Relaxed structures from a DFT study of these cases:
- Cl on S's site with added H near the interface of amorphous HfO2 on monolayer MoS2
- Cl on S's site near the interface of amorphous HfO2 on monolayer MoS2

They can include metastable forms and reference structures, such as a clean host or a free molecule. Learned potentials proposed many of the starting structures, and made any amorphous part.

A periodic cell (ClH8Hf46Mo16O96S31, charge -3), relaxed in r2SCAN+rVV10:
198
Lattice="12.6898 0 0 0 10.9897 0 0 0 19.6023" pbc="T T T"
S 6.874 1.524 1.355
S 3.655 1.563 1.429
S 5.259 4.285 1.417
S 6.877 7.016 1.43
S 10.059 7.004 1.446
S 8.499 9.789 1.395
S 0.525 1.554 1.506
S 10.104 1.562 1.464
S 8.493 4.249 1.453
S 2.088 4.304 1.51
S 11.646 4.282 1.496
S 0.531 7.047 1.481
S 3.675 7.066 1.483
S 2.124 9.813 1.476
S 5.288 9.813 1.456
S 11.662 9.803 1.459
Mo 8.465 0.636 2.888
Mo 5.284 0.698 2.931
Mo 6.827 3.333 2.912
Mo 2.116 0.647 3.041
Mo 11.631 0.623 3.048
Mo 3.701 3.378 3.017
Mo 2.12 6.136 3.049
Mo 5.286 6.116 2.989
Mo 8.451 6.095 2.992
Mo 11.636 6.122 3.036
Mo 0.544 8.878 3.025
Mo 3.716 8.897 3.022
Mo 6.895 8.873 2.96
Mo 10.058 8.859 2.972
Mo 0.525 3.381 3.076
Mo 10.059 3.355 3.05
S 5.322 4.249 4.536
S 8.383 4.215 4.542
S 6.874 7.046 4.528
S 8.434 9.834 4.478
S 5.358 9.874 4.527
S 0.514 1.534 4.606
S 9.924 1.507 4.603
S 3.762 1.56 4.569
S 2.149 4.3 4.612
S 11.617 4.307 4.614
S 10.008 7.037 4.553
S 0.538 7.05 4.595
S 3.742 7.055 4.576
S 2.136 9.799 4.592
S 11.625 9.753 4.552
Cl 6.522 1.707 6.313
H 10.701 7.365 6.783
H 7.729 10.825 6.871
O 1.729 1.932 7.243
H 8.504 3.295 7.237
O 11.399 2.537 7.328
O 11.249 10.622 7.333
H 5.554 5.402 7.358
O 11.469 7.438 7.371
O 8.546 10.665 7.362
Hf 10.05 1.163 7.524
O 0.832 4.708 7.62
O 5.926 6.272 7.576
O 2.874 6.62 7.577
O 4.512 3.865 7.761
O 3.546 9.711 7.856
O 1.153 9.662 8.029
O 8.612 2.8 8.066
Hf 2.821 4.746 8.223
Hf 2.3 0.41 8.342
Hf 0.337 2.793 8.35
O 4.299 1.018 8.405
O 10.321 4.958 8.426
Hf 11.897 9.204 8.443
Hf 5.72 2.509 8.538
O 6.79 8.962 8.478
Hf 12.068 5.776 8.589
Hf 2.515 8.14 8.7
Hf 5.197 10.165 8.89
O 0.569 7.426 9.141
Hf 6.447 7.047 9.246
O 6.738 0.599 9.264
O 0.312 1.063 9.339
O 8.326 6.337 9.448
O 9.95 8.765 9.422
Hf 8.367 10.028 9.382
O 9.778 0.642 9.457
O 2.277 3.175 9.55
O 6.731 4.231 9.496
Hf 8.858 4.309 9.617
O 4.533 8.022 9.622
O 12.657 4.209 10.01
O 2.851 5.596 10.097
O 2.394 0.071 10.357
O 12.38 9.628 10.402
O 5.192 2.458 10.538
O 11.418 6.491 10.459
O 10.418 3.138 10.604
O 7.675 8.485 10.838
O 5.035 10.511 10.829
Hf 9.442 7.285 10.939
O 2.316 8.213 10.864
O 5.768 6.142 11.032
O 7.84 2.604 11.058
Hf 0.411 0.442 11.222
Hf 0.127 7.846 11.225
Hf 9.575 1.508 11.315
O 8.142 10.875 11.313
Hf 6.36 1.024 11.404
Hf 2.044 3.999 11.354
O 9.499 5.28 11.425
Hf 3.876 6.821 11.359
Hf 6.068 4.084 11.491
Hf 11.428 4.643 11.658
Hf 3.274 10.072 11.87
O 0.721 5.512 11.987
O 1.015 2.263 12.085
O 10.867 8.199 12.143
O 11.298 0.707 12.231
O 4.066 4.37 12.172
O 4.538 8.511 12.47
O 1.317 10.197 12.538
Hf 7.495 9.261 12.748
O 6.061 2.4 13.038
O 7.402 4.633 13.013
O 8.509 7.351 12.983
O 3.753 0.489 13.114
O 0.721 7.868 13.098
O 2.986 6.551 13.22
O 6.396 10.858 13.189
O 9.057 1.644 13.31
O 11.557 3.556 13.383
O 9.19 9.787 13.526
O 1.998 4.011 13.635
O 11.434 6.126 13.693
Hf 1.015 6.053 14.032
Hf 0.563 2.567 14.141
Hf 10.284 7.909 14.07
Hf 10.418 0.315 14.155
O 5.258 5.942 14.174
Hf 7.762 2.971 14.269
Hf 4.303 7.758 14.349
Hf 3.856 4.469 14.404
Hf 7.299 6.239 14.374
O 6.454 8.287 14.401
Hf 0.841 9.424 14.427
Hf 5.139 0.847 14.452
O 11.488 9.545 14.572
O 0.939 0.512 14.679
O 2.799 9.064 14.858
O 4.017 2.494 15.078
O 9.242 6.147 15.137
Hf 10.8 4.749 15.198
O 11.68 1.734 15.346
O 0.172 4.53 15.338
O 0.604 7.501 15.433
O 9.422 3.242 15.453
O 7.056 4.492 15.487
O 2.638 5.737 15.507
O 6.77 1.756 15.552
O 4.962 10.239 15.662
O 9.425 0.497 15.82
O 9.157 8.681 15.885
O 1.5 2.573 16.098
O 4.494 7.747 16.362
O 11.228 6.507 16.46
O 7.099 6.88 16.454
O 4.534 4.476 16.561
Hf 6.351 8.843 16.613
Hf 0.524 0.697 16.725
O 0.88 9.652 16.672
Hf 3.159 9.489 16.864
Hf 10.46 2.056 17.043
Hf 3.476 2.462 17.056
Hf 9.405 7.087 17.123
O 7.322 10.5 17.147
O 11.072 4.049 17.166
O 2.594 0.506 17.26
Hf 0.469 3.963 17.306
Hf 6.449 5.033 17.314
Hf 0.062 7.703 17.295
O 11.315 0.097 17.404
Hf 9.492 10.162 17.382
Hf 6.97 1.512 17.544
Hf 3.053 5.965 17.46
O 2.307 7.887 17.792
O 5.019 1.569 17.866
O 0.867 5.897 17.872
O 10.827 8.454 17.936
O 12.481 2.186 18.003
O 2.496 3.976 18.034
O 7.097 3.402 18.098
O 4.911 9.327 18.132
O 8.99 1.228 18.184
O 8.399 5.63 18.205
O 8.147 8.47 18.226
O 4.924 6.04 18.478
H 8.741 4.927 18.775
H 5.114 10.022 18.775
H 5.08 6.694 19.172
H 8.002 8.356 19.174

A periodic cell (ClH8Hf46Mo16O96S31, charge -3), relaxed in r2SCAN+rVV10:
198
Lattice="12.6898 0 0 0 10.9897 0 0 0 19.6023" pbc="T T T"
S 6.858 1.534 1.352
S 3.64 1.569 1.43
S 5.243 4.291 1.416
S 6.86 7.021 1.428
S 10.045 7.012 1.447
S 8.482 9.796 1.397
S 0.511 1.56 1.508
S 10.092 1.571 1.463
S 2.072 4.31 1.51
S 8.477 4.256 1.454
S 11.631 4.289 1.497
S 0.515 7.053 1.482
S 3.658 7.072 1.482
S 2.107 9.82 1.477
S 5.268 9.822 1.454
S 11.646 9.81 1.46
Mo 8.45 0.648 2.883
Mo 5.271 0.705 2.931
Mo 6.81 3.341 2.912
Mo 11.617 0.63 3.049
Mo 2.102 0.654 3.044
Mo 3.686 3.384 3.018
Mo 2.104 6.143 3.049
Mo 5.269 6.123 2.988
Mo 8.436 6.103 2.992
Mo 11.621 6.129 3.038
Mo 0.528 8.884 3.027
Mo 3.699 8.903 3.022
Mo 6.872 8.878 2.956
Mo 10.043 8.865 2.974
Mo 0.51 3.387 3.077
Mo 10.044 3.363 3.051
S 8.368 4.224 4.541
S 5.305 4.257 4.536
S 6.857 7.053 4.526
S 8.41 9.845 4.467
S 5.34 9.881 4.527
S 0.5 1.541 4.609
S 9.908 1.512 4.6
S 3.751 1.567 4.57
S 2.134 4.306 4.612
S 11.602 4.313 4.615
S 9.992 7.043 4.555
S 0.523 7.056 4.596
S 3.725 7.061 4.576
S 2.121 9.805 4.593
S 11.609 9.76 4.553
Cl 6.541 1.748 6.314
H 8.049 10.23 6.676
H 10.698 7.384 6.783
H 8.469 3.29 7.244
O 1.725 1.954 7.252
O 11.374 2.524 7.325
O 11.271 10.653 7.328
H 5.541 5.404 7.356
O 11.468 7.461 7.367
O 8.564 10.613 7.394
Hf 10.016 1.158 7.511
O 0.824 4.712 7.616
O 5.935 6.267 7.56
O 2.871 6.612 7.599
O 4.506 3.871 7.778
O 3.548 9.726 7.851
O 1.156 9.682 8.03
O 8.604 2.808 8.077
Hf 2.809 4.734 8.245
Hf 2.304 0.433 8.348
Hf 0.309 2.8 8.349
O 4.308 1.027 8.398
O 10.314 4.976 8.413
Hf 11.896 9.228 8.438
Hf 5.732 2.514 8.529
O 6.798 8.942 8.477
Hf 12.065 5.788 8.589
Hf 2.512 8.158 8.688
Hf 5.21 10.169 8.874
O 0.566 7.442 9.137
Hf 6.447 7.024 9.243
O 6.74 0.595 9.273
O 0.304 1.073 9.342
O 9.747 0.645 9.444
O 9.96 8.764 9.437
Hf 8.362 10.01 9.398
O 6.736 4.25 9.498
O 8.333 6.347 9.452
O 2.26 3.171 9.571
Hf 8.865 4.318 9.613
O 4.538 8.021 9.61
O 12.619 4.218 9.979
O 2.866 5.578 10.126
O 2.393 0.096 10.363
O 12.379 9.645 10.4
O 5.2 2.46 10.534
O 11.429 6.495 10.47
O 10.413 3.135 10.601
O 2.319 8.232 10.843
O 7.677 8.482 10.848
O 5.028 10.506 10.814
Hf 9.45 7.286 10.947
O 5.758 6.138 11.04
O 7.835 2.604 11.06
Hf 0.412 0.457 11.223
Hf 0.125 7.869 11.218
Hf 9.568 1.507 11.311
Hf 3.878 6.856 11.34
O 8.141 10.873 11.325
Hf 6.354 1.017 11.4
Hf 2.094 3.988 11.388
O 9.509 5.28 11.423
Hf 6.079 4.077 11.495
Hf 11.439 4.636 11.652
Hf 3.274 10.092 11.873
O 0.733 5.471 11.993
O 1.018 2.267 12.098
O 10.874 8.207 12.15
O 11.295 0.71 12.227
O 4.085 4.309 12.206
O 4.527 8.524 12.479
O 1.313 10.196 12.533
Hf 7.501 9.26 12.755
O 6.075 2.391 13.044
O 7.412 4.631 13.017
O 8.518 7.35 12.99
O 3.756 0.512 13.108
O 0.738 7.86 13.087
O 2.993 6.536 13.192
O 6.385 10.846 13.185
O 9.061 1.645 13.31
O 11.559 3.555 13.388
O 9.194 9.787 13.533
O 2.01 4.003 13.661
O 11.443 6.127 13.695
Hf 1.024 6.047 14.026
Hf 0.565 2.566 14.148
Hf 10.293 7.906 14.076
Hf 10.422 0.316 14.152
O 5.265 5.933 14.176
Hf 7.769 2.968 14.272
Hf 4.295 7.739 14.346
Hf 3.871 4.454 14.414
Hf 7.304 6.236 14.376
O 6.451 8.282 14.4
Hf 0.845 9.42 14.422
Hf 5.146 0.847 14.453
O 11.494 9.545 14.573
O 0.944 0.509 14.681
O 2.803 9.062 14.855
O 4.023 2.484 15.094
O 9.247 6.141 15.14
Hf 10.807 4.747 15.195
O 0.18 4.531 15.343
O 11.684 1.73 15.351
O 0.608 7.5 15.426
O 9.428 3.239 15.457
O 7.059 4.489 15.491
O 2.662 5.762 15.495
O 6.775 1.754 15.556
O 4.963 10.248 15.669
O 9.43 0.495 15.82
O 9.161 8.677 15.886
O 1.502 2.568 16.107
O 4.499 7.75 16.358
O 11.232 6.509 16.455
O 7.103 6.879 16.456
O 4.537 4.473 16.568
Hf 6.353 8.842 16.607
Hf 0.524 0.692 16.727
O 0.884 9.649 16.669
Hf 3.164 9.488 16.861
Hf 10.462 2.055 17.045
Hf 3.477 2.454 17.069
Hf 9.41 7.084 17.124
O 7.325 10.498 17.148
O 11.076 4.05 17.167
O 2.595 0.502 17.269
Hf 0.471 3.96 17.31
Hf 6.452 5.032 17.316
Hf 0.067 7.702 17.288
O 11.318 0.094 17.408
Hf 9.495 10.159 17.381
Hf 6.972 1.51 17.548
Hf 3.056 5.965 17.457
O 2.312 7.887 17.79
O 5.022 1.565 17.88
O 0.872 5.897 17.868
O 10.833 8.451 17.936
O 12.48 2.184 18.007
O 2.499 3.977 18.035
O 7.098 3.401 18.101
O 4.916 9.323 18.133
O 8.992 1.226 18.185
O 8.402 5.629 18.208
O 8.155 8.468 18.227
O 4.926 6.048 18.478
H 8.743 4.924 18.774
H 5.12 10.028 18.764
H 5.085 6.722 19.151
H 8.01 8.354 19.174

A periodic cell (ClH8Hf46Mo16O96S31, charge -4, net moment 1 μB), relaxed in r2SCAN+rVV10:
198
Lattice="12.6898 0 0 0 10.9897 0 0 0 19.6023" pbc="T T T"
S 7.662 1.393 1.242
S 7.703 6.919 1.437
S 10.905 6.852 1.41
S 1.384 1.387 1.532
S 4.479 1.413 1.536
S 2.921 4.142 1.522
S 9.286 4.12 1.501
S 12.472 4.102 1.506
S 6.109 4.18 1.452
S 1.357 6.882 1.477
S 4.496 6.941 1.505
S 12.517 9.641 1.466
S 2.95 9.682 1.514
S 6.101 9.748 1.531
S 9.37 9.729 1.497
S 10.887 1.365 1.559
Mo 9.081 0.642 3.021
Mo 6.211 0.701 3.006
Mo 7.647 3.091 3
Mo 4.566 3.262 3.009
Mo 6.12 6.027 3.017
Mo 9.302 6.019 3.002
Mo 12.455 5.96 3.033
Mo 1.371 8.701 3.042
Mo 7.728 8.747 2.982
Mo 10.964 8.651 2.993
Mo 12.522 0.429 3.078
Mo 2.9 0.464 3.129
Mo 1.352 3.206 3.103
Mo 10.88 3.225 3.073
Mo 2.938 5.991 3.052
Mo 4.504 8.748 3.066
S 6.159 9.732 4.534
S 9.334 9.682 4.471
S 10.819 1.345 4.614
S 2.998 4.149 4.617
S 6.152 4.175 4.585
S 9.227 4.152 4.561
S 12.444 4.155 4.627
S 1.355 6.869 4.605
S 4.549 6.905 4.596
S 7.715 6.943 4.55
S 10.866 6.874 4.588
S 2.924 9.594 4.637
S 12.483 9.579 4.584
S 1.317 1.383 4.664
S 7.645 1.472 4.779
Cl 4.404 1.251 5.003
H 8.988 10.106 6.584
H 11.5 7.452 6.678
H 8.915 3.385 7.097
O 2.491 2.12 7.319
H 6.278 5.47 7.288
O 9.165 10.69 7.342
O 11.926 10.707 7.308
Hf 10.679 1.193 7.398
O 12.002 2.592 7.436
O 12.19 7.534 7.361
O 1.548 4.765 7.645
O 6.668 6.311 7.566
O 3.623 6.598 7.668
O 5.305 3.859 7.82
O 4.292 9.787 7.846
O 8.887 2.861 7.921
O 1.896 9.781 8
Hf 3.56 4.694 8.247
Hf 3.089 0.53 8.308
O 5.148 1.09 8.292
Hf 0.991 2.864 8.389
O 11.009 5 8.367
Hf 12.649 9.302 8.402
O 7.54 8.953 8.504
Hf 6.587 2.59 8.632
Hf 0.082 5.846 8.553
Hf 3.242 8.213 8.645
Hf 5.969 10.207 8.837
O 1.291 7.503 9.102
O 7.485 0.66 9.232
O 1.033 1.107 9.319
Hf 7.179 7.016 9.263
O 10.388 0.758 9.367
O 9.099 6.431 9.424
O 10.707 8.854 9.431
Hf 9.093 10.059 9.366
O 2.967 3.212 9.631
O 7.449 4.428 9.577
Hf 9.585 4.394 9.589
O 5.28 8.069 9.589
O 0.586 4.275 9.944
O 3.68 5.563 10.159
O 3.167 0.187 10.322
O 12.163 6.553 10.445
O 0.439 9.702 10.377
O 5.956 2.53 10.52
O 11.106 3.202 10.582
O 3.048 8.303 10.781
O 5.792 10.561 10.781
Hf 10.195 7.358 10.942
O 8.432 8.532 10.862
O 8.543 2.646 10.987
O 6.488 6.223 11.122
Hf 1.166 0.52 11.2
Hf 0.86 7.928 11.189
Hf 10.294 1.555 11.267
Hf 4.606 6.967 11.302
O 8.861 10.925 11.302
Hf 7.097 1.058 11.425
Hf 2.908 4.036 11.448
O 10.229 5.343 11.384
Hf 6.835 4.153 11.564
Hf 12.17 4.691 11.636
Hf 4.035 10.191 11.858
O 1.478 5.486 11.979
O 1.778 2.31 12.107
O 11.628 8.261 12.137
O 12.03 0.766 12.168
O 4.865 4.247 12.278
O 5.229 8.606 12.493
O 2.081 10.26 12.508
Hf 8.244 9.292 12.767
O 6.86 2.422 13.049
O 8.19 4.662 13.043
O 9.275 7.393 13.002
O 4.563 0.601 13.07
O 3.741 6.557 13.137
O 1.505 7.912 13.052
O 7.142 10.883 13.202
O 9.794 1.705 13.27
O 12.305 3.606 13.37
O 9.944 9.838 13.511
O 2.758 4.057 13.687
O 12.186 6.179 13.677
Hf 1.773 6.101 14.009
Hf 11.166 0.38 14.118
Hf 1.31 2.617 14.147
Hf 11.045 7.958 14.081
O 6.019 5.961 14.17
Hf 8.517 2.993 14.328
Hf 5.021 7.755 14.346
Hf 4.628 4.489 14.446
Hf 8.053 6.285 14.397
O 7.182 8.312 14.396
Hf 1.604 9.474 14.404
Hf 5.918 0.887 14.494
O 12.251 9.614 14.529
O 1.705 0.561 14.664
O 3.553 9.108 14.86
O 4.769 2.509 15.102
O 9.995 6.177 15.149
Hf 11.558 4.799 15.191
O 12.432 1.778 15.327
O 0.93 4.594 15.338
O 10.191 3.279 15.448
O 1.329 7.56 15.397
O 7.801 4.536 15.505
O 3.435 5.872 15.467
O 7.516 1.785 15.605
O 5.699 10.295 15.703
O 10.189 0.54 15.786
O 9.94 8.704 15.864
O 2.236 2.622 16.1
O 5.239 7.784 16.351
O 5.284 4.523 16.546
O 11.98 6.556 16.452
O 7.859 6.924 16.471
O 1.634 9.698 16.648
Hf 1.271 0.741 16.715
Hf 7.083 8.874 16.658
Hf 3.914 9.545 16.878
Hf 11.211 2.096 17.038
Hf 4.212 2.505 17.077
Hf 10.165 7.129 17.143
O 8.089 10.536 17.087
O 11.821 4.095 17.154
O 3.333 0.554 17.259
Hf 1.212 4.012 17.312
Hf 7.219 5.062 17.345
Hf 0.816 7.759 17.278
O 12.073 0.134 17.37
Hf 10.25 10.205 17.358
Hf 3.812 6.029 17.453
Hf 7.698 1.507 17.654
O 1.623 5.955 17.828
O 3.051 7.942 17.782
O 5.744 1.649 17.901
O 11.585 8.504 17.919
O 0.528 2.225 17.99
O 3.24 4.047 18.007
O 7.893 3.415 18.062
O 9.76 1.237 18.168
O 9.159 5.659 18.213
O 8.909 8.533 18.231
O 5.658 9.358 18.15
O 5.682 6.055 18.471
H 9.492 5.004 18.846
H 5.824 9.754 19.03
H 8.83 8.53 19.199
H 5.789 6.518 19.315

A periodic cell (ClH8Hf46Mo16O96S31, charge -3), relaxed in r2SCAN+rVV10:
198
Lattice="12.6898 0 0 0 10.9897 0 0 0 19.6023" pbc="T T T"
S 7.638 1.152 1.412
S 6.029 3.922 1.416
S 6.061 9.339 1.449
S 4.433 1.154 1.45
S 10.851 1.184 1.54
S 2.81 3.933 1.469
S 9.242 3.913 1.482
S 12.413 3.909 1.514
S 1.291 6.691 1.501
S 4.41 6.68 1.508
S 7.641 6.659 1.466
S 10.827 6.675 1.489
S 9.245 9.432 1.527
S 12.43 9.45 1.534
S 1.385 1.113 1.644
S 2.886 9.524 1.606
Mo 6.013 0.171 2.913
Mo 4.402 3.01 2.918
Mo 9.202 0.284 3.039
Mo 7.599 2.994 2.983
Mo 6.041 5.732 3.005
Mo 9.216 5.75 3.028
Mo 7.628 8.474 3.034
Mo 12.381 0.255 3.13
Mo 1.307 3.019 3.095
Mo 10.809 3.026 3.072
Mo 2.858 5.736 3.055
Mo 12.404 5.754 3.057
Mo 1.292 8.479 3.084
Mo 4.496 8.497 3.06
Mo 10.833 8.5 3.055
Mo 3.081 0.355 3.259
S 7.505 1.159 4.53
S 5.986 3.85 4.527
S 10.742 1.205 4.648
S 2.935 3.879 4.618
S 9.164 3.919 4.578
S 12.398 3.947 4.624
S 1.3 6.643 4.638
S 4.481 6.642 4.587
S 7.618 6.642 4.579
S 10.791 6.659 4.595
S 6.05 9.437 4.603
S 9.206 9.409 4.568
S 12.414 9.394 4.628
S 1.289 1.181 4.685
S 2.896 9.362 4.657
Cl 4.207 0.882 5.616
H 8.963 10.142 6.631
H 11.374 7.568 6.777
H 8.926 3.463 7.108
O 9.139 10.781 7.337
O 11.901 10.759 7.252
Hf 10.676 1.25 7.441
O 2.56 2.422 7.418
O 11.997 2.647 7.388
H 6.224 5.528 7.38
O 12.15 7.631 7.351
O 1.5 4.872 7.646
O 6.681 6.366 7.563
O 3.619 6.609 7.712
O 5.311 3.931 7.836
O 8.873 2.906 7.908
O 4.332 9.825 7.856
O 1.915 9.87 7.911
Hf 3.131 0.64 8.149
O 5.175 1.166 8.338
Hf 3.519 4.675 8.268
O 10.993 5.072 8.339
Hf 0.94 2.973 8.425
Hf 12.688 9.404 8.373
Hf 0.059 5.949 8.549
O 7.561 9.014 8.502
Hf 3.252 8.275 8.609
Hf 6.601 2.669 8.652
Hf 5.986 10.271 8.839
O 1.277 7.618 9.064
O 7.512 0.738 9.24
O 1.012 1.165 9.243
Hf 7.19 7.073 9.265
O 10.426 0.808 9.381
O 9.118 6.513 9.429
O 10.718 8.925 9.424
Hf 9.104 10.12 9.379
O 7.468 4.516 9.576
Hf 9.602 4.474 9.601
O 5.304 8.13 9.59
O 2.914 3.293 9.719
O 0.534 4.384 9.92
O 3.176 0.237 10.221
O 3.734 5.593 10.191
O 0.448 9.805 10.346
O 5.972 2.616 10.533
O 12.19 6.646 10.462
O 11.124 3.274 10.579
O 3.055 8.369 10.742
O 5.824 10.626 10.779
Hf 10.219 7.44 10.936
O 8.451 8.612 10.866
O 8.571 2.727 10.978
Hf 1.209 0.622 11.136
O 6.506 6.3 11.139
Hf 0.875 8.045 11.166
O 8.893 0.011 11.303
Hf 10.328 1.628 11.27
Hf 4.619 7.048 11.282
Hf 7.125 1.132 11.409
O 10.254 5.422 11.38
Hf 2.986 4.107 11.514
Hf 6.863 4.232 11.568
Hf 12.195 4.771 11.648
Hf 4.038 10.279 11.79
O 1.51 5.506 11.995
O 1.808 2.373 12.12
O 11.652 8.362 12.132
O 12.069 0.843 12.153
O 4.929 4.296 12.341
O 5.206 8.694 12.489
O 2.087 10.335 12.461
Hf 8.283 9.379 12.762
O 4.562 0.698 13.012
O 6.901 2.495 13.036
O 8.225 4.749 13.037
O 9.307 7.476 12.999
O 1.536 7.973 13.024
O 3.774 6.608 13.135
O 7.157 10.956 13.177
O 9.833 1.785 13.265
O 12.322 3.666 13.378
O 9.979 9.925 13.509
O 2.803 4.114 13.726
O 12.208 6.243 13.658
Hf 1.806 6.168 14.001
Hf 11.209 0.457 14.101
Hf 1.343 2.68 14.142
Hf 11.083 8.033 14.063
O 6.049 6.051 14.2
Hf 8.558 3.083 14.291
Hf 5.042 7.839 14.329
Hf 5.912 0.968 14.432
Hf 8.083 6.367 14.39
O 7.208 8.398 14.386
Hf 1.625 9.549 14.366
Hf 4.669 4.569 14.474
O 12.281 9.691 14.527
O 1.745 0.626 14.658
O 3.558 9.162 14.845
O 4.803 2.58 15.124
O 10.024 6.245 15.138
Hf 11.59 4.863 15.182
O 12.471 1.837 15.333
O 0.96 4.661 15.336
O 1.341 7.633 15.373
O 7.538 1.867 15.547
O 10.216 3.346 15.455
O 7.833 4.608 15.498
O 3.466 5.955 15.482
O 5.715 10.371 15.625
O 10.216 0.617 15.773
O 9.974 8.78 15.841
O 2.276 2.681 16.108
O 12.008 6.615 16.443
O 5.266 7.89 16.361
O 7.886 7.009 16.459
O 5.319 4.593 16.57
Hf 7.095 8.966 16.598
O 1.653 9.763 16.636
Hf 1.299 0.803 16.71
Hf 3.913 9.604 16.843
Hf 11.246 2.164 17.03
Hf 4.25 2.545 17.09
Hf 10.191 7.197 17.114
O 8.104 10.611 17.081
O 11.856 4.158 17.155
O 3.362 0.616 17.265
Hf 1.248 4.07 17.305
Hf 7.244 5.144 17.33
Hf 0.842 7.821 17.255
Hf 10.279 10.269 17.319
O 12.094 0.201 17.378
Hf 7.753 1.612 17.532
Hf 3.834 6.091 17.464
O 1.654 6.015 17.826
O 3.074 8.008 17.782
O 5.806 1.654 17.901
O 11.613 8.563 17.908
O 0.563 2.286 17.996
O 3.279 4.1 18.016
O 7.877 3.499 18.094
O 5.662 9.566 18.102
O 9.77 1.327 18.156
O 9.202 5.72 18.196
O 8.947 8.606 18.202
O 5.723 6.156 18.467
H 5.829 10.399 18.567
H 9.561 5.001 18.732
H 8.869 8.595 19.169
H 5.862 6.674 19.27
